Relaxed structures: amorphous Si68B20Mg12 oxynitride with 55% N

A learned potential made each cell by melting and quenching, and DFT then relaxed it at 0 K.

A cell of the glass, with its volume free (B9Mg5N33O27Si29), relaxed in r2SCAN+rVV10:
103
Lattice="10.5579 0 0 0 10.5579 0 0 0 10.5579" pbc="T T T"
O 7.522 1.881 0.028
Si 3.688 8.493 0.012
N 7.587 5.189 0.11
B 10.393 4.648 0.161
Mg 6.27 10.078 0.231
N 3.926 2.236 0.495
O 0.177 7.896 1.003
Si 2.453 1.614 1.141
N 9.392 0.221 1.299
N 9.93 4.755 1.496
N 4.484 8.833 1.483
O 7.344 8.918 1.459
B 4.927 2.185 1.645
Si 8.311 5.096 1.722
N 5.647 0.893 1.838
Mg 6.013 7.485 1.824
O 2.93 0.439 2.152
Si 8.569 9.658 2.223
O 2.025 2.775 2.318
Si 4.344 10.232 2.349
Si 0.755 7.888 2.454
N 4.784 3.236 2.599
O 7.564 3.863 2.731
N 7.623 6.356 2.655
Mg 0.946 4.644 2.766
O 4.635 6.34 2.794
N 1.713 6.601 2.885
Mg 5.839 4.887 3.099
O 1.319 9.182 3.319
Si 6.39 0.648 3.43
Si 3.319 3.122 3.396
Si 3.213 6.258 3.549
N 9.55 8.379 3.466
O 7.754 10.361 3.491
Si 8.512 6.986 3.949
N 2.767 4.59 4.049
N 4.969 10.379 3.998
O 9.319 2.733 4.185
Si 7.772 3.169 4.217
O 6.72 1.95 4.345
O 10.291 0.359 4.507
Si 0.169 9.375 4.455
O 3.456 2.069 4.614
O 9.396 5.728 4.757
Si 4.024 0.665 5.136
Si 10.121 1.771 5.207
N 3.651 6.375 5.3
N 7.491 7.064 5.338
B 3.001 5.058 5.407
O 2.723 10.338 5.441
O 0.959 2.526 5.516
N 7.362 4.102 5.655
Si 8.218 5.57 5.987
N 0.647 8.938 6.054
O 4.787 0.856 6.571
O 9.316 1.692 6.616
N 2.658 4.327 6.592
Si 4.22 7.175 6.71
Si 2.151 9.511 6.671
Si 1.266 3.41 6.848
B 6.715 3.558 6.909
Si 7.383 7.66 6.907
N 5.269 3.265 7.082
N 5.728 8.193 7.095
O 3.129 8.304 7.118
Si 10.368 8.2 7.339
B 5.202 1.805 7.433
N 10.305 4.109 7.41
N 8.664 8.698 7.376
N 0.29 6.651 7.635
Si 4 4.318 7.665
N 7.848 6.083 7.668
Si 9.219 2.757 7.861
N 4.434 5.965 7.869
N 7.567 3.172 8.029
O 2.033 10.433 7.999
O 1.614 2.48 8.135
B 10.442 5.421 8.142
B 5.33 8.748 8.287
O 5.702 1.423 8.665
N 0.042 9.152 8.973
Si 8.874 9.017 9.061
N 9.746 1.96 9.302
N 3.497 4.192 9.333
Si 6.679 2.555 9.396
Si 8.362 6.084 9.395
N 4.953 9.076 9.483
Si 1.382 10.21 9.486
Si 0.81 2.439 9.557
N 9.965 5.454 9.567
Si 3.941 5.887 9.552
O 8.046 10.307 9.568
O 8.273 7.678 9.778
Mg 0.897 7.254 9.898
B 4.251 3.319 10.205
N 5.697 3.655 10.201
N 2.932 7.024 10.151
N 1.41 1.14 10.432
O 0.916 3.796 10.432
O 2.38 9.436 10.449
Si 8.875 0.957 10.485
B 6.189 4.948 10.467
O 5.32 6.019 10.533

A cell of the glass, with its volume free (B8Mg5N32O27Si29), relaxed in r2SCAN+rVV10:
101
Lattice="10.8294 0 0 0 10.8294 0 0 0 10.8294" pbc="T T T"
Si 6.905 7.089 0.232
Si 3.597 6.87 0.432
O 5.917 10.636 0.353
N 9.876 0.889 0.45
Mg 8.371 4.705 0.577
O 2.009 7.076 0.554
B 3.726 9.718 0.587
N 1.138 2.43 0.705
N 6.498 5.614 1.012
Si 0.731 7.978 0.963
Si 7.217 9.91 1.028
O 3.338 10.755 1.207
Si 0.16 5.421 1.51
N 6.898 8.316 1.487
N 5.649 2.573 1.579
O 1.137 9.426 1.555
O 1.643 4.773 1.829
O 4.228 6.694 1.914
N 7.64 0.338 2.128
Si 9.268 0.839 2.072
Si 1.718 3.166 2.106
N 9.765 4.429 2.066
N 0.012 6.989 2.207
B 4.608 3.193 2.318
Si 5.535 5.827 2.408
N 3.283 2.55 2.451
Si 6.297 1.411 2.607
Si 3.425 0.831 2.656
B 10.076 3.356 2.843
O 9.003 2.348 2.874
Si 0.864 9.993 3.033
N 10.384 0.259 3.21
N 4.986 0.447 3.219
N 4.959 4.388 3.176
Si 7.153 8.042 3.175
N 0.555 2.898 3.415
O 8.745 8.088 3.417
N 2.016 0.362 3.539
O 6.384 6.665 3.528
Si 10.235 7.581 3.766
O 0.503 8.777 4.036
N 3.88 8.908 4
O 6.579 9.26 4.043
Si 0.642 1.294 4.109
N 6.838 2.336 4.076
B 8.25 2.709 4.11
Si 5.142 9.964 4.363
Si 5.746 3.718 4.52
B 3.133 8.298 4.843
N 8.976 3.415 5.037
O 10.042 6.895 5.224
O 6.619 4.694 5.434
O 4.724 2.893 5.55
Mg 0.179 3.5 5.519
O 0.468 1.47 5.716
O 2.388 7.732 5.732
N 5.263 10.612 5.905
Mg 6.326 1.492 6.036
Si 7.935 4.075 6.249
O 2.362 3.753 6.445
N 0.451 5.12 6.612
Si 10.013 6.198 6.74
Si 3.746 2.972 6.866
B 1.78 5.05 6.912
O 8.63 5.354 6.947
N 7.394 2.807 7.222
Si 2.596 7.74 7.387
Si 4.518 10.474 7.363
Mg 0.182 0.848 7.614
N 3.867 1.395 7.637
N 2.622 6.044 7.671
N 3.969 8.693 7.787
O 1.368 8.68 7.937
O 4.266 3.965 8.082
N 10.008 7.173 8.187
N 10.036 10.213 8.601
Si 10.748 8.702 8.707
N 5.474 10.271 8.774
Si 7.269 2.596 8.864
Si 3.3 5.073 8.917
B 4.239 1.92 9.002
Si 4.955 8.707 9.23
N 0.485 1.817 9.336
N 7.835 1.037 9.396
N 5.611 2.112 9.428
O 2.001 4.182 9.385
O 6.167 7.716 9.713
Si 6.241 0.56 9.76
Si 9.135 0.042 9.883
O 7.574 3.793 9.904
Si 9.878 6.746 9.855
O 3.295 2.053 9.972
Si 1.786 2.69 9.95
N 4.127 5.686 10.207
N 10.697 8.152 10.363
O 8.37 6.614 10.467
Mg 5.69 3.968 10.724
O 10.559 5.486 10.698
N 3.968 8.601 10.71
O 8.332 9.688 10.707
B 0.147 1.664 10.76

A cell of the glass, with its volume free (B8Mg5N32O25Si28), relaxed in r2SCAN+rVV10:
98
Lattice="10.5435 0 0 0 10.5435 0 0 0 10.5435" pbc="T T T"
N 1.782 5.741 0.032
Mg 2.132 9.513 0.035
Si 4.498 8.332 0.188
O 10.316 0.958 0.256
Si 1.316 1.52 0.438
O 9.61 6.363 0.358
N 6.457 5.366 0.467
O 10.271 8.936 0.465
O 7.955 10.202 0.532
B 2.785 6.537 0.841
N 2.991 7.917 0.769
N 1.606 3.086 0.926
Si 7.291 8.755 0.939
Si 5.044 4.798 1.06
O 5.714 8.717 1.236
O 2.188 0.521 1.442
Si 9.745 7.61 1.376
N 3.743 5.739 1.698
O 5.302 3.585 2.117
N 8.255 7.984 2.07
N 10.056 4.166 2.426
Si 1.052 3.509 2.544
O 0.228 7.071 2.487
Mg 8.246 3.623 2.995
Si 2.6 1.001 3.121
Si 0.114 5.549 3.181
O 1.448 2.126 3.341
N 1.726 4.923 3.255
N 7.797 5.769 3.309
B 7.92 7.153 3.278
Si 3.234 5.675 3.358
N 4.212 1.622 3.522
Si 5.069 3.337 3.717
N 2.072 10.092 3.976
O 8.897 2.153 4.1
O 6.827 0.453 4.157
N 3.093 7.176 4.221
N 9.535 10.078 4.214
O 4.685 9.574 4.276
N 4.24 4.72 4.4
Si 5.224 0.577 4.535
N 6.6 3.608 4.492
N 7.978 7.977 4.538
Si 3.237 8.894 4.489
Si 8.39 0.761 4.589
B 9.24 8.709 4.594
O 10.122 5.855 4.687
Si 7.242 5.219 4.787
Si 0.585 9.834 4.911
N 10.488 8.203 5.145
B 0.213 6.82 5.387
N 6.191 6.574 5.5
B 7.139 7.673 5.631
Si 4.982 5.439 5.845
Si 2.654 6.985 5.903
N 5.085 1.313 6.032
N 2.778 8.636 6.143
O 8.113 5.067 6.212
O 1.214 6.365 6.221
Mg 6.648 2.512 6.345
N 8.378 0.619 6.422
N 0.784 10.515 6.517
B 3.835 1.365 6.745
O 3.658 5.987 6.723
N 2.863 2.401 6.919
O 7.516 8.442 6.886
N 5.583 4.354 7.044
Si 9.923 0.593 7.312
Si 2.23 9.755 7.29
Si 7.161 4.715 7.533
Si 7.649 10.014 7.511
N 3.585 0.162 7.603
Mg 3.685 4.115 7.703
N 10.506 2.133 7.914
Si 1.72 2.285 8.133
N 7.857 3.272 8.085
O 6.28 10.176 8.315
Si 9.428 3.312 8.438
Mg 8.611 7.547 8.361
O 7.302 6.058 8.484
N 10.525 6.949 8.578
B 0.83 7.961 8.582
N 9.12 10.112 8.59
N 1.624 9.002 8.678
Si 4.799 0.176 8.784
O 1.989 3.788 8.828
N 5.075 1.711 9.373
O 10.112 4.411 9.358
O 1.935 1.289 9.485
O 5.081 7.287 9.603
B 4.641 2.785 9.887
Si 0.183 5.852 9.862
Si 6.51 6.51 9.883
O 4.187 9.765 9.979
O 7.503 7.891 10.051
N 4.102 3.992 10.279
Si 9.404 10.219 10.335
Si 2.376 4.156 10.407

A cell of the glass, with its volume free (B9Mg5N33O27Si29), relaxed in r2SCAN+rVV10:
103
Lattice="10.5549 0 0 0 10.5549 0 0 0 10.5549" pbc="T T T"
N 7.686 1.091 0.086
O 5.702 2.884 0.113
Si 10.342 8.315 0.128
O 3.682 8.707 0.095
N 2.844 0.922 0.407
N 4.834 5.327 0.714
Si 4.028 10.209 0.755
Si 2.023 2.415 0.91
O 2.355 6.493 0.914
N 2.404 3.899 1.527
Si 3.312 5.259 1.569
Mg 0.33 4.393 1.701
Si 7.878 1.192 1.82
O 0.609 2.275 1.818
O 7.936 8.735 1.847
O 5.964 7.443 1.861
N 10.517 8.456 1.869
N 9.477 0.574 1.954
O 7.875 2.808 2.039
Si 5.527 5.894 2.17
N 4.479 10.178 2.345
Si 9.264 9.488 2.449
B 10.382 1.49 2.63
O 6.916 5.177 2.642
B 6.859 8.257 2.557
Si 0.924 7.549 2.935
O 2.415 8.29 2.937
B 5.401 0.459 2.994
N 6.874 0.454 2.977
N 4.062 5.795 3.066
O 0.532 5.964 3.062
Si 7.805 3.934 3.152
O 9.356 4.432 3.285
Mg 4.471 8.31 3.291
N 6.526 8.499 3.918
N 4.904 1.413 4.049
N 10.467 1.682 4.067
B 3.677 1.996 4.12
N 9.105 9.736 4.116
N 2.632 2.726 4.312
Si 10.155 5.336 4.439
Si 2.117 8.873 4.512
Si 7.33 9.929 4.533
O 7.339 3.412 4.601
O 0.824 7.859 4.593
O 1.382 10.296 4.632
Si 10.322 0.118 4.821
Si 1.076 2.641 4.945
Mg 3.788 4.765 4.935
O 3.591 8.839 5.103
B 5.644 1.596 5.298
N 0.659 4.281 5.269
O 5.719 5.421 5.268
Mg 7.073 7.067 5.355
N 9.161 6.245 5.459
N 6.564 0.577 5.719
Si 6.382 4.051 5.755
O 7.741 8.965 5.998
N 5.221 2.811 6.082
N 9.953 0.041 6.476
O 1.117 1.933 6.458
N 2.961 4.58 6.938
Si 1.283 4.668 6.865
Mg 3.627 9.476 6.918
Si 9.845 6.683 6.953
O 7.241 4.339 7.093
Si 8.841 9.447 7.057
N 0.904 6.29 7.21
Si 6.499 0.242 7.454
Si 0.363 0.941 7.5
N 6.487 6.997 7.497
N 2.074 8.466 7.539
O 9.636 8.163 7.573
B 5.964 8.2 7.687
N 5.447 9.431 7.673
Si 4.777 2.73 7.774
O 0.233 3.854 7.849
B 1.998 7.054 7.778
O 3.509 1.718 8.147
B 3.561 5.139 8.15
Si 7.201 5.619 8.075
O 8.912 5.87 8.194
N 7.972 10.308 8.223
N 6.079 1.684 8.314
N 1.457 0.104 8.505
N 4.715 4.294 8.623
B 1.529 9.159 8.613
N 3.01 6.428 8.721
O 9.843 1.629 8.784
Si 2.424 1.279 9.31
Si 0.05 3.243 9.319
Si 8.766 0.376 9.577
N 7.179 5.185 9.734
N 1.515 2.626 9.816
N 1.241 8.325 9.825
Si 8.895 5.53 9.917
Si 6.144 1.468 10.004
Si 5.631 4.432 10.109
Si 2.71 7.454 10.175
O 9.614 9.686 10.158
O 5.24 0.194 10.361
N 9.867 4.265 10.415
O 9.414 6.957 10.509

A cell of the glass, with its volume free (B8Mg5N32O27Si29), relaxed in r2SCAN+rVV10:
101
Lattice="10.6368 0 0 0 10.6368 0 0 0 10.6368" pbc="T T T"
O 7.152 9.596 0.08
B 6.515 0.092 0.182
N 9.147 1.481 0.226
O 7.812 3.801 0.243
N 5.929 1.233 0.337
O 0.998 0.545 0.522
Si 6.343 4.452 0.546
N 8.765 7.432 0.594
Si 8.732 9.142 0.639
O 6.429 6.041 0.812
B 2.801 6.451 1.29
N 3.561 7.741 1.508
O 1.782 2.815 1.575
Si 7.593 6.798 1.666
Si 5.975 2.046 1.835
Si 8.851 1.09 1.918
Si 1.186 1.353 1.907
N 5.824 3.782 1.986
N 2.895 5.336 2.087
N 8.954 9.989 2.137
O 0.3 4.863 2.317
O 4.555 1.645 2.538
Si 1.782 4.175 2.522
O 8.338 5.559 2.48
N 7.475 1.731 2.607
O 6.973 7.895 2.576
O 10.33 1.587 2.665
N 2.086 0.479 3.08
Mg 7.609 3.669 3.09
O 4.544 9.74 3.125
Mg 4.622 5.194 3.16
Si 3.727 8.232 3.152
Si 3.773 0.558 3.34
Si 9.751 5.285 3.313
B 9.202 9.726 3.651
Mg 6.493 9.179 3.813
O 2.339 8.675 3.927
O 10.549 9.63 3.995
N 1.933 3.53 4.132
N 4.509 7.097 4.091
N 9.265 3.951 4.19
O 10.115 6.58 4.203
Si 1.432 9.978 4.251
Mg 0.114 2.497 4.468
N 8.251 9.725 4.706
O 3.919 1.062 4.903
N 4.655 4.126 4.989
Si 3.191 3.389 5.191
O 5.49 9.036 5.586
Si 4.714 7.455 5.721
Si 10.078 6.692 5.837
N 1.587 0.113 5.869
Si 9.034 3.896 5.86
O 0.926 7.342 6.139
N 7.326 3.766 6.225
Si 5.773 4.628 6.152
O 8.746 7.54 6.223
Si 3.117 0.919 6.328
N 9.837 2.45 6.282
Si 8.518 9.164 6.305
O 6.376 1.106 6.432
O 9.789 5.232 6.486
N 5.668 6.255 6.525
N 2.849 2.59 6.711
N 3.348 7.961 6.718
Si 5.811 10.229 6.712
B 2.067 7.197 6.894
Si 6.832 2.452 7.23
O 7.141 9.432 7.325
N 9.827 9.566 7.344
Si 0.656 10.387 7.318
N 4.181 10.558 7.319
O 5.427 3.384 7.562
Si 10.527 2.5 7.79
B 2.441 3.496 7.88
Si 3.309 9.206 7.952
N 2.027 6.394 8.062
N 1.102 3.674 8.217
O 1.716 9.446 8.155
Mg 6.363 6.8 8.353
N 0.384 1.014 8.471
N 3.466 4.216 8.646
O 7.423 2.064 8.672
B 9.897 8.94 8.726
B 4.815 3.817 8.762
N 9.591 3.33 8.946
N 10.24 7.571 8.904
O 7.906 6.024 9.015
Si 3.307 5.862 9.076
B 0.05 4.216 9.153
Si 0.937 6.631 9.349
N 4.677 6.748 9.452
O 3.755 9.165 9.555
O 5.539 4.049 9.841
Si 9.185 6.498 9.793
Si 8.395 2.675 9.886
N 10.557 5.391 9.927
N 9.699 9.696 9.935
Si 10.421 0.594 10.05
Si 3.792 7.809 10.445
N 2.331 6.639 10.467

A cell of the glass, with its volume free (B9Mg5N33O27Si29), relaxed in r2SCAN+rVV10:
103
Lattice="10.7762 0 0 0 10.7762 0 0 0 10.7762" pbc="T T T"
B 2.851 0.45 0.376
O 0.26 3.553 0.362
N 7.058 5.655 0.496
Si 10.558 5.084 0.703
N 4.824 2.766 0.814
N 10.193 10.132 0.817
B 8.314 1.225 1.187
Si 9 8.84 1.169
N 1.132 5.816 1.428
N 6.918 0.985 1.551
N 2.674 1.085 1.596
O 7.542 9.429 1.687
N 9.321 4.729 1.935
B 6.591 10.382 1.878
B 10.34 0.167 2.039
Si 6.003 2.347 1.966
Si 3.589 2.534 2.034
Si 7.661 5.052 2.071
N 2.611 8.984 2.115
Mg 0.997 7.667 2.19
N 9.326 1.178 2.254
O 6.934 3.613 2.313
N 9.669 7.95 2.454
N 5.31 10.041 2.523
Si 4.171 8.76 2.634
Si 1.798 4.962 2.72
Si 2.257 10.538 2.665
N 3.104 3.919 2.782
N 0.601 10.714 3.058
N 4.842 1.981 3.224
N 7.5 6.151 3.299
O 0.675 3.918 3.352
Si 9.942 4.441 3.512
N 4.523 7.519 3.625
Si 8.908 7.037 3.677
Si 4.825 0.367 3.811
Si 8.926 1.612 3.836
N 1.945 6.261 4.011
O 3.236 10.763 3.978
O 7.416 1.32 4.276
B 0.292 0.127 4.422
N 9.234 3.184 4.446
N 10.023 5.912 4.446
Mg 6.236 7.06 4.473
Si 3.469 6.697 4.649
Mg 3.691 3.337 4.715
O 9.807 0.544 4.773
O 8.12 7.949 4.953
O 5.612 0.047 5.173
N 4.432 5.301 5.183
Si 0.758 6.013 5.292
O 1.131 10.711 5.481
Si 6.979 0.889 5.807
O 1.445 4.561 5.918
O 3.176 7.568 6.014
Si 9.506 2.909 6.1
O 7.911 10.301 6.239
N 3.207 1.909 6.25
Si 7.715 8.689 6.338
B 4.966 5.325 6.379
Si 1.721 1.142 6.463
O 8.439 1.839 6.609
N 0.314 2.196 6.554
O 6.142 8.37 6.613
N 0.641 6.895 6.734
N 6.011 1.802 6.856
Mg 9.708 0.331 7
O 9.845 4.283 6.993
Si 0.706 3.763 7.104
Si 4.422 1.298 7.328
Si 2.167 7.329 7.304
N 5.522 5.494 7.578
O 8.659 8.166 7.587
N 4.343 10.368 7.8
O 1.777 0.363 7.875
B 6.06 2.72 7.962
Mg 9.896 6.249 7.988
Si 5.483 9.054 8.11
O 7.022 3.703 8.242
B 6.784 5.034 8.17
O 2.928 6.121 8.179
O 2.144 8.627 8.251
O 1.101 3.823 8.629
Si 2.808 10.067 8.57
N 4.81 2.528 8.665
O 7.642 5.985 8.683
O 6.877 9.697 8.721
Si 4.428 6.327 8.778
N 9.561 10.324 8.841
Si 8.395 9.14 8.99
N 4.93 7.836 9.081
O 0.484 1.411 9.885
Si 1.108 2.9 9.985
Si 4.274 3.282 10.082
N 4.724 5.077 10.074
N 9.814 5.752 10.109
Si 10 0.411 10.187
Si 8.296 6.399 10.194
N 2.947 10.439 10.168
O 2.694 2.98 10.295
N 8.478 8.121 10.389
O 8.711 1.36 10.682
B 5.837 5.392 10.772
